Relaxed crystal structures

K3Sc2V3O12 (Ia-3d), relaxed in r2SCAN:
{"group": "Ia-3d", "cell": {"a": 13.009}, "sites": [["K", "24c", 0.125, 0, 0.25], ["Sc", "16a", 0, 0, 0], ["V", "24d", 0.375, 0, 0.25], ["O", "96h", 0.9544, 0.0396, 0.152]]}

K3Sc2V3O12 (Ia-3d), relaxed in PBEsol:
{"group": "Ia-3d", "cell": {"a": 12.974}, "sites": [["K", "24c", 0.125, 0, 0.25], ["Sc", "16a", 0, 0, 0], ["V", "24d", 0.375, 0, 0.25], ["O", "96h", 0.9547, 0.0394, 0.1517]]}

KVWO6 (P41), relaxed in r2SCAN:
{"group": "P4_1", "cell": {"a": 7.019, "c": 10.726}, "sites": [["K", "4a", 0.2362, 0.2686, 0.405], ["V", "4a", 0.9809, 0.2407, -0.0138], ["W", "4a", 0.5021, 0.2428, -0.0201], ["O", "4a", 0.747, 0.2435, 0.9042], ["O", "4a", 0.7485, 0.238, 0.2512], ["O", "4a", 0.9383, 0.0575, 0.0792], ["O", "4a", 0.552, 0.4414, 0.0825], ["O", "4a", 0.9322, 0.4318, 0.0797], ["O", "4a", 0.5449, 0.0475, 0.08]]}

K3Y2V3O12 (Ia-3d), relaxed in r2SCAN:
{"group": "Ia-3d", "cell": {"a": 13.371}, "sites": [["K", "24c", 0.125, 0, 0.25], ["Y", "16a", 0, 0, 0], ["V", "24d", 0.375, 0, 0.25], ["O", "96h", 0.9528, 0.043, 0.1572]]}

K3Al2V3O12 (Ia-3d), relaxed in r2SCAN:
{"group": "Ia-3d", "cell": {"a": 12.531}, "sites": [["K", "24c", 0.125, 0, 0.25], ["Al", "16a", 0, 0, 0], ["V", "24d", 0.375, 0, 0.25], ["O", "96h", 0.957, 0.0358, 0.1454]]}

K2MgV4O12 (P213), relaxed in r2SCAN:
{"group": "P2_13", "cell": {"a": 10.262}, "sites": [["K", "4a", 0.0617, 0.0617, 0.0617], ["K", "4a", 0.301, 0.301, 0.301], ["V", "4a", 0.5833, 0.5833, 0.5833], ["Mg", "4a", 0.8612, 0.8612, 0.8612], ["V", "12b", 0.6333, 0.4537, 0.2784], ["O", "12b", 0.6478, 0.4951, 0.4479], ["O", "12b", 0.7846, 0.4706, 0.2077], ["O", "12b", 0.5741, 0.3039, 0.2643], ["O", "12b", 0.5349, 0.5554, 0.1992]]}

K3Sc2V3O12 (C2/c), relaxed in r2SCAN:
{"group": "C2/c", "cell": {"a": 13.195, "b": 13.413, "c": 7.003, "beta": 112.13}, "sites": [["K", "4e", 0, 0.266, 0.25], ["K", "4b", 0, 0.5, 0], ["K", "4e", 0, 1.0015, 0.25], ["Sc", "8f", 0.2732, 0.66, 0.3611], ["V", "4e", 0, 0.7356, 0.25], ["V", "8f", 0.2445, 0.896, 0.132], ["O", "8f", 0.4416, 0.689, 0.5388], ["O", "8f", 0.0993, 0.6606, 0.2243], ["O", "8f", 0.3161, 0.6619, 0.1032], ["O", "8f", 0.1287, 0.4204, 0.3366], ["O", "8f", 0.246, 0.8221, 0.3448], ["O", "8f", 0.3194, 0.5094, 0.3808]]}

K3Sc2V3O12 (C2/c), relaxed in r2SCAN:
{"group": "C2/c", "cell": {"a": 16.363, "b": 9.582, "c": 9.639, "beta": 124.98}, "sites": [["K", "4d", 0.25, 0.25, 0.5], ["K", "8f", 0.8273, 0.0784, 0.763], ["Sc", "8f", 0.1011, 0.2537, 0.055], ["V", "4e", 0, 0.0447, 0.25], ["V", "8f", 0.3531, 0.0962, 0.2397], ["O", "8f", 0.1492, 0.4203, 0.2291], ["O", "8f", 0.4249, 0.4381, 0.0799], ["O", "8f", 0.2517, 0.168, 0.2246], ["O", "8f", 0.3426, 0.1296, 0.0566], ["O", "8f", 0.4563, 0.1814, 0.3992], ["O", "8f", 0.073, 0.1456, 0.2157]]}

K3Sc2V3O12 (P213), relaxed in r2SCAN:
{"group": "P2_13", "cell": {"a": 10.819}, "sites": [["K", "4a", 0.0409, 0.0409, 0.0409], ["K", "4a", 0.2079, 0.2079, 0.2079], ["K", "4a", 0.3768, 0.3768, 0.3768], ["Sc", "4a", 0.5843, 0.5843, 0.5843], ["Sc", "4a", 0.857, 0.857, 0.857], ["V", "12b", 0.6292, 0.4545, 0.2672], ["O", "12b", 0.6464, 0.51, 0.414], ["O", "12b", 0.7612, 0.4783, 0.1844], ["O", "12b", 0.584, 0.3032, 0.269], ["O", "12b", 0.5125, 0.5354, 0.1977]]}
